Relaxed structures: Im-3m Cs(100) on Fm-3m TiN(100)

1 cell of Cs(100) on 4 of TiN(100), with [010] along [011]; the film is strained by −2.8% and −2.8% in the plane and +0.7% along its normal. The learned potential PET-MAD placed the film on the substrate, for up to three pairs of terminations. DFT then relaxed up to 6 Å on each side of the interface, with the rest of the substrate held and the rest of the film rigid, and the same atoms of each slab alone.

The interface (Cs4N24Ti24), relaxed in r2SCAN+rVV10:
52
Lattice="5.9858 0 0 0 5.9858 0 0 0 38.4" pbc="T T F"
N 0.001 0 7.673
N 2.994 0 7.673
N 0.001 2.993 7.673
N 2.994 2.993 7.673
Ti 1.496 1.494 7.855
Ti 4.489 1.494 7.855
Ti 1.496 4.487 7.855
Ti 4.489 4.487 7.855
N 1.496 1.495 9.836
N 4.489 1.495 9.836
N 1.496 4.488 9.836
N 4.489 4.488 9.836
Ti 2.991 2.991 9.856
Ti 5.984 2.991 9.856
Ti 2.991 5.984 9.856
Ti 5.984 5.984 9.856
Ti 1.494 1.496 11.936
Ti 4.487 1.496 11.936
Ti 1.494 4.489 11.936
Ti 4.487 4.489 11.936
N -0.001 2.992 11.966
N 2.992 2.992 11.966
N -0.001 5.984 11.966
N 2.992 5.984 11.966
N 1.495 1.496 14.041
N 4.487 1.495 14.04
N 1.495 4.49 14.042
N 4.487 4.49 14.041
Ti 2.991 2.993 14.09
Ti 5.985 2.993 14.087
Ti 2.99 5.985 14.091
Ti 5.985 5.985 14.09
Ti 4.482 1.49 16.147
N 5.985 0 16.186
Ti 1.501 1.491 16.152
N 2.992 2.993 16.184
N 5.984 2.992 16.154
Ti 1.5 4.494 16.156
Ti 4.483 4.496 16.151
N 2.991 5.985 16.202
Ti 5.979 2.989 18.105
Ti 2.993 0.001 18.192
Ti 5.983 0.005 18.165
Ti 3 2.991 18.162
N 4.494 1.502 18.335
N 4.496 4.483 18.345
N 1.49 1.505 18.351
N 1.489 4.482 18.357
Cs 0.41 3.247 21.351
Cs 3.408 0.264 24.421
Cs 0.421 3.267 27.595
Cs 3.433 0.275 30.803

The strained slab of Im-3m Cs(100) alone (Cs4), relaxed in r2SCAN+rVV10:
4
Lattice="5.9858 0 0 0 5.9858 0 0 0 23.04" pbc="T T F"
Cs 0.457 3.271 6.766
Cs 3.423 0.287 9.999
Cs 0.428 3.279 13.066
Cs 3.44 0.286 16.274
